Relaxed structures: Al4GaP3Se3

In Al4GaP3Se3, every Ga atom was replaced by Sc or In. Each began in the structure of Al4GaP3Se3, and the atoms and the lattice relaxed within its symmetry.

Al4GaP3Se3 (Pmm2), relaxed in r2SCAN (our DFT code):
{"group": "Pmm2", "cell": {"a": 3.864, "b": 11.584, "c": 5.523}, "sites": [["Al", "2g", 0, 0.3378, 0.0059], ["Al", "2h", 0.5, 0.164, 0.4975], ["Ga", "1a", 0, 0, 0.001], ["P", "1c", 0.5, 0, 0.7514], ["P", "2g", 0, 0.1677, 0.2493], ["Se", "1b", 0, 0.5, 0.2528], ["Se", "2h", 0.5, 0.3388, 0.7349]]}

Al4GaP3Se3 (Pmm2), relaxed in r2SCAN+D3(BJ)-ATM (our DFT code):
{"group": "Pmm2", "cell": {"a": 3.849, "b": 11.534, "c": 5.496}, "sites": [["Al", "2g", 0, 0.3383, 0.0059], ["Al", "2h", 0.5, 0.1644, 0.4976], ["Ga", "1a", 0, 0, 0.0009], ["P", "1c", 0.5, 0, 0.7512], ["P", "2g", 0, 0.1679, 0.2488], ["Se", "1b", 0, 0.5, 0.2562], ["Se", "2h", 0.5, 0.3402, 0.7337]]}

Al4GaP3Se3 (Pmm2), relaxed in SCAN+rVV10 (VASP):
{"group": "Pmm2", "cell": {"a": 3.85, "b": 11.537, "c": 5.494}, "sites": [["Al", "2g", 0, 0.3384, 0.0057], ["Al", "2h", 0.5, 0.1646, 0.4975], ["Ga", "1a", 0, 0, 0.0013], ["P", "1c", 0.5, 0, 0.7502], ["P", "2g", 0, 0.1683, 0.2494], ["Se", "1b", 0, 0.5, 0.2565], ["Se", "2h", 0.5, 0.3404, 0.7335]]}

ScAl4P3Se3 (Pmm2), relaxed in PBEsol (our DFT code):
{"group": "Pmm2", "cell": {"a": 3.875, "b": 11.779, "c": 5.643}, "sites": [["Al", "2g", 0, 0.3418, 0.0086], ["Al", "2h", 0.5, 0.1718, 0.4968], ["P", "1c", 0.5, 0, 0.7171], ["P", "2g", 0, 0.1792, 0.2565], ["Sc", "1a", 0, 0, 0.002], ["Se", "1b", 0, 0.5, 0.2554], ["Se", "2h", 0.5, 0.3418, 0.7409]]}

ScAl4P3Se3 (Pmm2), relaxed in r2SCAN+D3(BJ)-ATM (our DFT code):
{"group": "Pmm2", "cell": {"a": 3.884, "b": 11.787, "c": 5.648}, "sites": [["Al", "2g", 0, 0.3414, 0.009], ["Al", "2h", 0.5, 0.1716, 0.4957], ["P", "1c", 0.5, 0, 0.7147], ["P", "2g", 0, 0.1795, 0.2576], ["Sc", "1a", 0, 0, 0.0007], ["Se", "1b", 0, 0.5, 0.2509], ["Se", "2h", 0.5, 0.3388, 0.7448]]}

ScAl4P3Se3 (Pmm2), relaxed in SCAN+rVV10 (VASP):
{"group": "Pmm2", "cell": {"a": 3.884, "b": 11.781, "c": 5.643}, "sites": [["Al", "2g", 0, 0.3417, 0.009], ["Al", "2h", 0.5, 0.1718, 0.4956], ["P", "1c", 0.5, 0, 0.7139], ["P", "2g", 0, 0.18, 0.2575], ["Sc", "1a", 0, 0, 0.0014], ["Se", "1b", 0, 0.5, 0.2521], ["Se", "2h", 0.5, 0.3392, 0.7445]]}

Al4InP3Se3 (Pmm2), relaxed in PBEsol (our DFT code):
{"group": "Pmm2", "cell": {"a": 3.905, "b": 11.71, "c": 5.607}, "sites": [["Al", "2g", 0, 0.3413, 0.0069], ["Al", "2h", 0.5, 0.1704, 0.4967], ["In", "1a", 0, 0, 0.0015], ["P", "1c", 0.5, 0, 0.7195], ["P", "2g", 0, 0.1786, 0.2581], ["Se", "1b", 0, 0.5, 0.2564], ["Se", "2h", 0.5, 0.3416, 0.7398]]}

Al4InP3Se3 (Pmm2), relaxed in r2SCAN+D3(BJ)-ATM (our DFT code):
{"group": "Pmm2", "cell": {"a": 3.906, "b": 11.72, "c": 5.609}, "sites": [["Al", "2g", 0, 0.3408, 0.0074], ["Al", "2h", 0.5, 0.17, 0.4957], ["In", "1a", 0, 0, 0.0006], ["P", "1c", 0.5, 0, 0.7179], ["P", "2g", 0, 0.1786, 0.2584], ["Se", "1b", 0, 0.5, 0.2519], ["Se", "2h", 0.5, 0.3386, 0.7435]]}

Al4InP3Se3 (Pmm2), relaxed in SCAN+rVV10 (VASP):
{"group": "Pmm2", "cell": {"a": 3.903, "b": 11.699, "c": 5.602}, "sites": [["Al", "2g", 0, 0.3412, 0.0062], ["Al", "2h", 0.5, 0.1699, 0.4959], ["In", "1a", 0, 0, 0.0029], ["P", "1c", 0.5, 0, 0.7197], ["P", "2g", 0, 0.1792, 0.2585], ["Se", "1b", 0, 0.5, 0.2525], ["Se", "2h", 0.5, 0.3393, 0.742]]}

Al4InP3Se3 (Pmm2), held on the lattice of Al4GaP3Se3, relaxed in r2SCAN (our DFT code):
{"group": "Pmm2", "cell": {"a": 3.864, "b": 11.584, "c": 5.523}, "sites": [["Al", "2g", 0, 0.343, 0.0071], ["Al", "2h", 0.5, 0.1717, 0.496], ["In", "1a", 0, 0, 0.0014], ["P", "1c", 0.5, 0, 0.7161], ["P", "2g", 0, 0.1797, 0.2571], ["Se", "1b", 0, 0.5, 0.2629], ["Se", "2h", 0.5, 0.3431, 0.7398]]}

Al4InP3Se3 (Pmm2), held on the lattice of Al4GaP3Se3, relaxed in PBEsol (our DFT code):
{"group": "Pmm2", "cell": {"a": 3.847, "b": 11.526, "c": 5.495}, "sites": [["Al", "2g", 0, 0.3444, 0.0065], ["Al", "2h", 0.5, 0.1728, 0.4974], ["In", "1a", 0, 0, 0.0028], ["P", "1c", 0.5, 0, 0.7171], ["P", "2g", 0, 0.1802, 0.2562], ["Se", "1b", 0, 0.5, 0.2718], ["Se", "2h", 0.5, 0.3481, 0.7343]]}

Al4InP3Se3 (Pmm2), held on the lattice of Al4GaP3Se3, relaxed in r2SCAN+D3(BJ)-ATM (our DFT code):
{"group": "Pmm2", "cell": {"a": 3.849, "b": 11.535, "c": 5.496}, "sites": [["Al", "2g", 0, 0.3437, 0.007], ["Al", "2h", 0.5, 0.1722, 0.4962], ["In", "1a", 0, 0, 0.0017], ["P", "1c", 0.5, 0, 0.7157], ["P", "2g", 0, 0.18, 0.2566], ["Se", "1b", 0, 0.5, 0.2663], ["Se", "2h", 0.5, 0.3444, 0.7385]]}

Al4InP3Se3 (Pmm2), held on the lattice of Al4GaP3Se3, relaxed in SCAN+rVV10 (VASP):
{"group": "Pmm2", "cell": {"a": 3.85, "b": 11.538, "c": 5.495}, "sites": [["Al", "2g", 0, 0.3432, 0.007], ["Al", "2h", 0.5, 0.1719, 0.4961], ["In", "1a", 0, 0, 0.0016], ["P", "1c", 0.5, 0, 0.7164], ["P", "2g", 0, 0.1795, 0.2569], ["Se", "1b", 0, 0.5, 0.2658], ["Se", "2h", 0.5, 0.3442, 0.7383]]}
